Relaxed structures from a DFT study of gaseous Ru(C4H6)(CO)3; name: (butadiene)tricarbonylruthenium

They can include metastable forms and fragments. An ion may have rearranged or come apart. Learned potentials proposed many of the starting structures.

The neutral form of Ru(C4H6)(CO)3 (7 C, 6 H, 3 O and 1 Ru atoms, singlet), relaxed in ωB97X-D3(BJ):
17
pbc="F F F"
Ru -0.179 0.382 -0.48
C 1.53 -0.848 0.085
C 1.118 -0.053 1.212
C -0.233 -0.168 1.625
C -1.074 -1.068 0.88
H 2.522 -0.641 -0.327
H 1.253 -1.906 0.053
H 1.76 0.714 1.655
H -0.63 0.51 2.386
H -0.703 -2.071 0.648
H -2.146 -1.035 1.097
C 0.939 1.752 -1.243
O 1.628 2.546 -1.69
C -0.587 -0.596 -2.078
O -0.817 -1.236 -2.995
C -1.725 1.528 -0.435
O -2.656 2.189 -0.394

The cation of Ru(C4H6)(CO)3 (7 C, 6 H, 3 O and 1 Ru atoms, charge +1, doublet), relaxed in ωB97X-D3(BJ):
17
pbc="F F F"
Ru -0.15 0.569 -0.329
C 1.611 -0.826 0.109
C 1.162 -0.185 1.271
C -0.216 -0.307 1.69
C -1.121 -1.069 0.94
H 2.601 -0.573 -0.279
H 1.228 -1.807 -0.185
H 1.794 0.557 1.77
H -0.575 0.345 2.492
H -0.812 -1.989 0.438
H -2.186 -0.999 1.179
C 0.934 1.836 -1.362
O 1.58 2.53 -1.976
C -0.519 -0.574 -1.86
O -0.729 -1.251 -2.74
C -1.811 1.596 -0.521
O -2.79 2.147 -0.637

The anion of Ru(C4H6)(CO)3 (7 C, 6 H, 3 O and 1 Ru atoms, charge -1, doublet), relaxed in ωB97X-D3(BJ):
17
pbc="F F F"
Ru 0.037 0.224 -1.225
C 1.279 -1.046 -0.034
C 0.536 -0.167 0.85
C -0.618 -0.676 1.602
C -1.147 -0.161 2.73
H 2.361 -0.899 -0.125
H 0.989 -2.105 -0.068
H 1.075 0.653 1.341
H -1.088 -1.574 1.174
H -0.726 0.738 3.196
H -2.03 -0.604 3.2
C 1.249 1.596 -1.582
O 1.979 2.46 -1.847
C 0.044 -0.614 -2.938
O 0.093 -1.093 -3.994
C -1.548 1.295 -1.163
O -2.487 1.972 -1.114
